Relaxed structures from a DFT study of an interstitial N2 molecule in amorphous Ga2O3

They can include metastable forms and reference structures, such as a clean host or a free molecule. Learned potentials proposed many of the starting structures, and made any amorphous part.

A periodic cell (Ga72N2O108), relaxed in r2SCAN:
182
Lattice="12.9124 0 0 0 12.9124 0 0 0 12.9124" pbc="T T T"
Ga 10.253 6.519 0.019
O 4.152 6.921 0.205
O 4.449 3.15 0.303
Ga 7.739 1.948 0.643
Ga 0.322 3.299 0.699
O 0.6 8.749 0.71
O 11.357 3.351 0.938
Ga 8.173 11.869 0.949
O 0.954 1.62 0.969
O 7.419 10.219 0.986
O 9.24 5.166 1.094
O 6.998 0.335 1.214
Ga 0.952 10.491 1.235
O 11.52 6.191 1.342
Ga 0.461 6.419 1.345
O 2.762 10.926 1.258
Ga 7.43 5.069 1.367
Ga 10.813 0.428 1.557
N 10.431 8.77 1.567
O 0.258 12.188 1.587
O 9.299 1.558 1.71
O 6.897 3.305 1.685
O 1.089 4.633 1.722
N 11.197 9.542 1.68
Ga 4.151 9.796 1.718
Ga 3.66 12.535 1.725
O 9.834 11.765 1.819
O 4.452 5.08 1.877
Ga 5.026 3.213 2.085
Ga 4.738 7.022 2.116
Ga 10.672 4.594 2.231
O 5.622 8.76 2.21
O 4.757 1.264 2.318
O 3.169 8.249 2.281
O 6.815 6.436 2.394
O 5.029 11.446 2.437
Ga 0.739 0.796 2.715
Ga 6.283 0.107 2.928
O 11.746 1.004 3.001
Ga 6.837 9.914 3.013
O 2.544 0.163 3.098
O 0.487 7.114 3.093
O 1.007 10.088 3.192
O 7.617 11.661 3.288
Ga 1.764 8.427 3.4
Ga 8.945 1.927 3.507
O 9.544 3.65 3.482
Ga 0.803 4.26 3.529
Ga 9.386 11.06 3.519
O 11.966 4.849 3.644
O 1.214 2.489 3.726
O 8.61 9.37 3.716
O 4.241 3.244 3.81
O 7.201 1.532 3.895
Ga 3.768 1.381 4.011
O 9.786 6.345 4.01
O 4.674 6.59 4.008
Ga 11.765 6.738 4.077
Ga 6.505 6.427 4.197
Ga 3.841 4.971 4.35
O 11.137 8.498 4.425
Ga 1.503 11.318 4.496
O 5.268 0.175 4.636
O 2.012 5.216 4.567
O 10.877 11.309 4.556
O 0.545 12.885 4.638
Ga 11.559 0.26 4.795
O 9.755 0.881 4.82
O 7.195 4.822 4.778
Ga 9.052 4.819 4.786
Ga 9.241 7.97 4.825
O 5.952 10.072 4.796
O 3.155 10.649 5.031
O 2.168 8.051 5.195
Ga 4.792 11.425 5.245
O 7.313 7.632 5.317
Ga 1.172 1.789 5.48
Ga 11.705 9.88 5.464
O 2.922 1.121 5.62
Ga 6.6 1.279 5.662
O 12.229 1.868 5.739
O 12.485 6.429 5.853
Ga 1.416 6.52 5.86
O 0.492 10.456 5.855
O 4.725 4.981 6.025
Ga 6.281 3.957 6.243
Ga 6.372 8.948 6.214
O 7.808 2.723 6.267
O 9.895 4.532 6.412
Ga 2.924 9.27 6.428
O 5.289 2.317 6.499
O 9.794 7.366 6.529
O 7.664 0.045 6.611
Ga 9.408 0.602 6.611
O 1.753 2.927 6.878
O 4.617 8.608 6.926
O 10.957 12.54 6.916
Ga 11.189 5.726 7.014
O 5.083 11.857 7.069
Ga 3.49 2.055 7.213
O 7.525 9.99 7.243
Ga 11.807 2.541 7.343
O 2.182 5.709 7.311
O 11.661 9.417 7.318
Ga 8.695 3.664 7.584
O 7.21 4.899 7.607
Ga 3.954 5.329 7.625
Ga 6.823 11.66 7.624
O 9.976 2.047 7.739
O 12.283 4.276 7.694
O 1.472 8.348 7.733
Ga 0.599 10.053 7.696
O 2.469 10.633 7.666
Ga 10.442 8.214 7.987
Ga 1.222 4.282 8.095
O 3.171 0.613 8.375
O 3.825 3.65 8.38
Ga 3.819 11.537 8.529
Ga 11.795 12.685 8.536
O 12.539 1.491 8.689
O 10.796 6.432 8.716
Ga 6.729 6.165 8.834
O 4.886 6.385 8.753
O 6.735 8.083 8.752
Ga 4.878 8.483 8.838
O 0.007 11.297 9.028
Ga 7.78 9.638 9.226
O 5.041 10.273 9.256
O 7.6 11.631 9.267
O 9.132 3.784 9.394
Ga 1.741 7.731 9.439
O 9.537 8.914 9.355
Ga 9.839 1.826 9.671
O 1.44 3.449 9.69
O 1.145 6.056 9.694
O 10.483 0.022 9.829
O 8.037 1.394 9.864
Ga 9.736 5.49 9.916
Ga 2.589 0.754 10.122
O 3.443 8.152 10.148
Ga 4.267 3.636 10.154
O 6.064 3.993 10.202
O 8.008 6.158 10.17
O 3.198 11.909 10.337
Ga 0.067 2.428 10.422
O 0.616 8.863 10.485
O 3.888 1.921 10.745
O 11.122 2.539 10.819
Ga 7.338 2.885 10.786
Ga 12.875 10.578 10.751
Ga 7.393 12.721 10.804
O 0.984 0.917 11.054
Ga 1.524 5.013 11.143
O 8.159 9.849 11.119
O 3.424 4.844 11.317
Ga 9.812 8.956 11.253
O 11.052 10.505 11.309
O 6.114 8.171 11.515
Ga 10.43 12.218 11.53
O 10.462 5.21 11.559
O 6.109 11.623 11.632
Ga 4.268 11.466 11.729
Ga 7.304 6.797 11.784
O 11.209 7.825 11.83
Ga 4.264 8.129 11.799
O 6.517 1.524 11.896
O 0.392 3.723 11.873
Ga 0.108 7.991 12.04
O 8.729 12.489 12.132
O 8.625 2.949 12.198
Ga 6.679 9.871 12.241
O 0.792 11.29 12.175
Ga 10.401 3.503 12.261
Ga 4.729 1.591 12.354
O 8.817 7.585 12.422
O 0.986 6.407 12.458
O 4.508 9.822 12.61
O 11.429 0.348 12.707
O 6.485 5.41 12.676
O 3.872 0.047 12.833
Ga 0.438 0.127 12.76
Ga 4.515 5.073 12.877

A periodic cell (Ga72N2O108), relaxed in HSE06:
182
Lattice="12.9124 0 0 0 12.9124 0 0 0 12.9124" pbc="T T T"
Ga 10.254 6.519 0.005
O 4.161 6.927 0.193
O 4.468 3.151 0.287
Ga 7.751 1.953 0.664
Ga 0.306 3.304 0.693
O 0.587 8.787 0.709
O 11.345 3.374 0.926
O 0.925 1.627 0.961
O 7.421 10.221 0.986
Ga 8.182 11.865 0.96
O 9.23 5.178 1.091
O 7.027 0.339 1.224
Ga 0.967 10.506 1.239
O 11.503 6.196 1.342
O 2.772 10.936 1.283
Ga 7.421 5.081 1.353
Ga 0.44 6.392 1.359
N 10.416 8.774 1.55
Ga 10.814 0.418 1.561
O 0.269 12.193 1.583
O 9.311 1.556 1.726
O 6.9 3.317 1.678
O 1.065 4.62 1.737
N 11.182 9.524 1.732
Ga 4.154 9.797 1.717
Ga 3.68 12.541 1.724
O 4.463 5.081 1.847
O 9.838 11.759 1.829
Ga 5.029 3.222 2.069
Ga 4.736 7.017 2.107
Ga 10.657 4.605 2.227
O 5.619 8.763 2.22
O 4.794 1.276 2.315
O 3.175 8.248 2.285
O 6.802 6.433 2.394
O 5.04 11.452 2.436
Ga 0.748 0.796 2.705
Ga 6.296 0.113 2.93
O 11.752 0.983 3
Ga 6.831 9.922 3.014
O 2.563 0.232 3.055
O 0.478 7.114 3.091
O 1.02 10.079 3.196
O 7.624 11.658 3.282
Ga 1.766 8.416 3.395
Ga 8.963 1.927 3.521
O 9.54 3.656 3.485
Ga 0.783 4.257 3.541
Ga 9.387 11.05 3.522
O 11.954 4.863 3.639
O 1.178 2.49 3.737
O 8.603 9.372 3.726
O 4.223 3.253 3.785
O 7.223 1.522 3.907
Ga 3.785 1.391 3.996
O 9.78 6.35 4.015
O 4.665 6.562 3.995
Ga 11.757 6.745 4.084
Ga 6.493 6.427 4.193
Ga 3.826 4.961 4.365
O 11.128 8.499 4.44
Ga 1.486 11.283 4.517
O 5.276 0.183 4.63
O 1.997 5.212 4.574
O 10.862 11.307 4.578
O 0.562 12.864 4.614
Ga 11.569 0.248 4.781
O 9.773 0.886 4.835
O 7.191 4.835 4.791
Ga 9.044 4.826 4.783
Ga 9.228 7.969 4.827
O 5.946 10.094 4.791
O 3.151 10.656 5.039
O 2.155 8.051 5.202
Ga 4.784 11.441 5.244
O 7.292 7.641 5.305
Ga 1.184 1.758 5.468
Ga 11.686 9.876 5.485
O 2.938 1.118 5.603
Ga 6.609 1.278 5.667
O 12.249 1.807 5.762
O 12.478 6.429 5.856
Ga 1.409 6.517 5.866
O 0.473 10.449 5.866
O 4.708 4.968 6.032
Ga 6.277 3.961 6.247
Ga 6.364 8.966 6.195
O 7.794 2.73 6.274
O 9.882 4.536 6.407
Ga 2.923 9.273 6.432
O 5.289 2.318 6.49
O 9.778 7.376 6.525
O 7.665 0.049 6.624
Ga 9.415 0.578 6.616
O 1.766 2.892 6.866
O 4.62 8.623 6.92
O 10.943 12.513 6.946
Ga 11.193 5.703 7.009
O 5.084 11.874 7.061
Ga 3.502 2.037 7.205
O 7.511 9.991 7.243
Ga 11.797 2.51 7.34
O 2.162 5.69 7.317
O 11.666 9.399 7.327
Ga 8.691 3.664 7.578
O 12.288 4.247 7.648
O 7.204 4.897 7.611
Ga 3.941 5.321 7.634
Ga 6.813 11.658 7.629
O 9.973 2.033 7.735
Ga 0.6 10.053 7.702
O 2.463 10.648 7.652
O 1.494 8.365 7.752
Ga 10.444 8.198 7.981
Ga 1.222 4.235 8.052
O 3.175 0.612 8.38
O 3.814 3.641 8.383
Ga 3.811 11.55 8.516
Ga 11.789 12.677 8.552
O 12.525 1.487 8.701
O 4.892 6.392 8.723
O 10.787 6.412 8.698
Ga 6.731 6.19 8.805
O 6.732 8.1 8.774
Ga 4.885 8.508 8.828
O 0.004 11.29 9.032
Ga 7.798 9.643 9.222
O 5.038 10.297 9.223
O 9.544 8.902 9.347
O 7.598 11.626 9.266
O 9.149 3.78 9.374
Ga 1.763 7.763 9.463
Ga 9.842 1.828 9.669
O 1.405 3.487 9.68
O 1.151 6.113 9.738
O 10.488 0.028 9.845
O 8.049 1.386 9.879
Ga 9.723 5.482 9.904
Ga 2.59 0.743 10.129
O 3.477 8.163 10.146
Ga 4.258 3.624 10.156
O 6.053 3.953 10.22
O 7.995 6.151 10.151
O 3.211 11.91 10.337
Ga 0.065 2.441 10.424
O 0.644 8.882 10.517
O 3.873 1.917 10.751
O 11.119 2.544 10.821
Ga 7.32 2.849 10.803
Ga 12.887 10.585 10.76
Ga 7.404 12.707 10.811
O 0.987 0.935 11.051
Ga 1.522 5.032 11.143
O 8.183 9.847 11.11
Ga 9.832 8.954 11.241
O 3.42 4.835 11.316
O 11.065 10.507 11.302
O 10.44 5.209 11.55
O 6.13 8.189 11.535
Ga 10.432 12.21 11.535
O 6.118 11.601 11.622
Ga 4.279 11.464 11.729
Ga 7.311 6.804 11.764
O 11.222 7.826 11.829
Ga 4.282 8.146 11.803
O 6.516 1.492 11.898
O 0.402 3.734 11.872
Ga 0.118 7.998 12.058
O 8.733 12.465 12.137
O 8.617 2.939 12.203
Ga 6.711 9.874 12.237
O 0.803 11.319 12.167
Ga 4.732 1.588 12.348
Ga 10.387 3.506 12.254
O 8.829 7.58 12.392
O 0.981 6.414 12.492
O 4.489 9.828 12.614
O 11.425 0.335 12.715
O 6.488 5.429 12.664
O 3.894 0.041 12.834
Ga 0.432 0.137 12.757
Ga 4.523 5.079 12.86
